Relaxed crystal structures

Mo8P5 (Pm), relaxed in r2SCAN:
{"group": "Pm", "cell": {"a": 6.538, "b": 3.203, "c": 9.412, "beta": 109.51}, "sites": [["Mo", "1a", 0, 0, 0], ["Mo", "1a", 0.0084, 0, 0.3216], ["Mo", "1a", 0.2144, 0, 0.7546], ["Mo", "1a", 0.4452, 0, 0.5316], ["Mo", "1a", 0.5684, 0, 0.0589], ["Mo", "1b", 0.3397, 0.5, 0.2499], ["Mo", "1b", 0.6073, 0.5, 0.8028], ["Mo", "1b", 0.8179, 0.5, 0.5324], ["P", "1a", 0.634, 0, 0.3262], ["P", "1a", 0.8339, 0, 0.733], ["P", "1b", 0.1873, 0.5, 0.5399], ["P", "1b", 0.2729, 0.5, 0.9597], ["P", "1b", 0.8631, 0.5, 0.1271]]}

MoP2 (C2/m), relaxed in PBE:
{"group": "C2/m", "cell": {"a": 8.513, "b": 3.166, "c": 7.509, "beta": 119.19}, "sites": [["Mo", "4i", 0.1579, 0, 0.2062], ["P", "4i", 0.3979, 0, 0.0975], ["P", "4i", 0.1393, 0, 0.5253]]}

Mo2P3 (P-6m2), relaxed in r2SCAN:
{"group": "P-6m2", "cell": {"a": 3.313, "c": 8.195}, "sites": [["Mo", "2g", 0, 0, 0.19], ["P", "1c", "1/3", "2/3", 0], ["P", "2h", "1/3", "2/3", 0.3675]]}

Mo3P4 (P-6m2), relaxed in r2SCAN:
{"group": "P-6m2", "cell": {"a": 3.284, "c": 11.393}, "sites": [["Mo", "1a", 0, 0, 0], ["Mo", "2g", 0, 0, 0.2758], ["P", "2h", "1/3", "2/3", 0.1371], ["P", "2h", "1/3", "2/3", 0.4049]]}

Mo3P5 (P-6m2), relaxed in r2SCAN:
{"group": "P-6m2", "cell": {"a": 3.324, "c": 13.272}, "sites": [["Mo", "2g", 0, 0, 0.1171], ["Mo", "1b", 0, 0, 0.5], ["P", "1c", "1/3", "2/3", 0], ["P", "2h", "1/3", "2/3", 0.2264], ["P", "2h", "1/3", "2/3", 0.39]]}

Mo2P3 (P63/mmc), relaxed in r2SCAN:
{"group": "P6_3/mmc", "cell": {"a": 3.322, "c": 16.305}, "sites": [["Mo", "4f", "1/3", "2/3", 0.1546], ["P", "2b", 0, 0, 0.25], ["P", "4e", 0, 0, 0.0659]]}
